Relaxed structures from a DFT study of an adlayer of CH3 on Si-terminated IrSi(011) (axes b < a < c)

They can include metastable forms and reference structures, such as a clean host or a free molecule. Learned potentials proposed many of the starting structures, and made any amorphous part.

A slab (C20H60Ir48Si48), relaxed in rev-vdW-DF2 with the first 48 atoms held:
176
Lattice="13.176 0 0 -5.5698 11.9409 0 0 0 25" pbc="T T F"
Si 6.923 2.416 6
Si -0.296 2.818 6
Si 2.237 5.401 6
Si 8.194 5.803 6
Si -2.449 8.386 6
Si 3.507 8.788 6
Si 6.04 11.371 6
Si -1.179 11.774 6
Ir 0.398 0.6 6.788
Ir 4.62 2.107 6.788
Ir 8.888 3.585 6.788
Ir -0.066 5.092 6.788
Ir 4.201 6.571 6.788
Ir 8.423 8.078 6.788
Ir -0.485 9.556 6.788
Ir 3.737 11.063 6.788
Ir 6.696 0.194 7.05
Ir 10.963 1.672 7.05
Ir 2.009 3.179 7.05
Ir 6.277 4.657 7.05
Ir -2.677 6.164 7.05
Ir 1.59 7.643 7.05
Ir 5.812 9.15 7.05
Ir -3.096 10.628 7.05
Si 2.703 0.961 7.837
Si 8.66 1.364 7.837
Si 11.193 3.947 7.837
Si 3.973 4.349 7.837
Si 6.506 6.932 7.837
Si -0.713 7.334 7.837
Si 1.82 9.917 7.837
Si 7.777 10.319 7.837
Si 12.434 0.724 8.916
Si 5.215 1.126 8.916
Si 7.747 3.709 8.916
Si 0.528 4.111 8.916
Si 3.061 6.694 8.916
Si 9.018 7.096 8.916
Si -1.625 9.68 8.916
Si 4.331 10.082 8.916
Ir 10.131 0.415 9.704
Ir 1.222 1.894 9.704
Ir 5.444 3.401 9.704
Ir 9.712 4.879 9.704
Ir 0.758 6.386 9.704
Ir 5.025 7.864 9.704
Ir -3.929 9.371 9.704
Ir 0.339 10.849 9.704
Ir 7.501 1.487 9.925
Ir 2.815 4.472 9.925
Ir -1.872 7.457 9.925
Ir 6.618 10.443 9.925
Ir 11.777 2.954 10.003
Ir 7.091 5.939 10.002
Ir 2.404 8.925 10.002
Ir -2.282 11.91 10.003
Si 3.522 2.292 10.715
Si 9.5 2.631 10.73
Si -1.165 5.278 10.715
Si 4.814 5.616 10.73
Si 7.325 8.263 10.715
Si 0.127 8.602 10.73
Si 2.639 11.248 10.715
Si -4.559 11.587 10.73
Si -0.034 1.947 11.782
Si 6.118 2.497 11.845
Si 8.456 4.932 11.782
Si 1.431 5.482 11.845
Si 3.77 7.918 11.782
Si -3.255 8.467 11.845
Si -0.917 10.902 11.782
Si 5.234 11.453 11.845
Ir 6.544 0.144 12.397
Ir 1.858 3.13 12.397
Ir -2.829 6.115 12.397
Ir 5.661 9.101 12.397
Ir 4.071 1.399 12.829
Ir 8.46 2.821 12.759
Ir -0.615 4.385 12.829
Ir 3.774 5.807 12.759
Ir 7.874 7.37 12.829
Ir -0.913 8.792 12.759
Ir 3.188 10.355 12.829
Ir 7.577 11.777 12.759
Ir 10.974 1.674 12.942
Ir 6.287 4.659 12.942
Ir 1.601 7.644 12.942
Ir -3.085 10.629 12.943
Si 1.874 0.966 13.768
Si 10.364 3.951 13.768
Si 5.677 6.936 13.768
Si 0.991 9.922 13.768
C 5.463 0.314 14.197
Si 9.352 0.329 14.223
C 0.776 3.299 14.197
Si 4.665 3.314 14.223
Si -0.021 6.299 14.223
C 9.265 6.285 14.197
C 4.58 9.27 14.197
Si 8.468 9.284 14.223
H 4.424 0.863 14.463
H 7.433 2.118 14.5
H -0.262 3.849 14.464
H 2.746 5.104 14.499
H 8.228 6.835 14.464
H -1.94 8.088 14.5
H 3.542 9.82 14.464
H 6.55 11.074 14.501
H 0.419 2.344 14.563
H 8.908 5.329 14.563
H 4.223 8.315 14.563
H -0.464 11.299 14.563
H 6.053 0.805 14.955
C 11.5 1.599 15.024
H 1.367 3.79 14.955
C 6.814 4.584 15.023
H 9.857 6.775 14.955
C 2.126 7.569 15.024
H 5.17 9.761 14.956
C -2.56 10.555 15.025
C 8.169 1.54 15.088
C 3.483 4.526 15.088
C -1.204 7.51 15.088
C 7.287 10.496 15.089
H 7.428 5.447 15.25
H 2.744 8.43 15.25
H 12.063 0.711 15.291
H -1.061 2.461 15.251
H 7.378 3.697 15.289
H 2.687 6.679 15.291
H -1.999 9.665 15.292
H -1.942 11.415 15.252
C 1.829 1.222 15.704
H 10.662 1.674 15.716
H 8.779 2.219 15.694
C 10.318 4.207 15.704
H 5.976 4.658 15.715
H 4.093 5.205 15.694
C 5.63 7.192 15.704
H 1.288 7.647 15.715
H -0.594 8.189 15.694
C 0.947 10.178 15.704
H -3.398 10.632 15.716
H 7.896 11.175 15.695
H 7.577 0.947 15.798
H 2.89 3.933 15.799
H -1.796 6.917 15.798
H 6.694 9.902 15.799
H 2.165 2.237 15.938
H 10.655 5.221 15.938
H 5.969 8.206 15.938
H 1.281 11.193 15.938
C 5.082 2.577 16.013
C 0.395 5.562 16.014
C 8.885 8.547 16.014
C 4.198 11.533 16.014
H 0.813 1.131 16.116
H 9.301 4.116 16.115
H 4.614 7.103 16.115
H -0.069 10.083 16.116
H 4.382 1.757 16.232
H 6.093 2.226 16.229
H -0.306 4.745 16.233
H 1.406 5.209 16.23
H 8.184 7.73 16.233
H -3.28 8.193 16.23
H 3.497 10.714 16.232
H 5.209 11.181 16.23
H 2.47 0.545 16.272
H 10.958 3.529 16.272
H 6.27 6.513 16.273
H 1.591 9.502 16.271
H 9.556 0.382 16.749
H 4.87 3.367 16.749
H 0.186 6.354 16.749
H 8.676 9.338 16.75
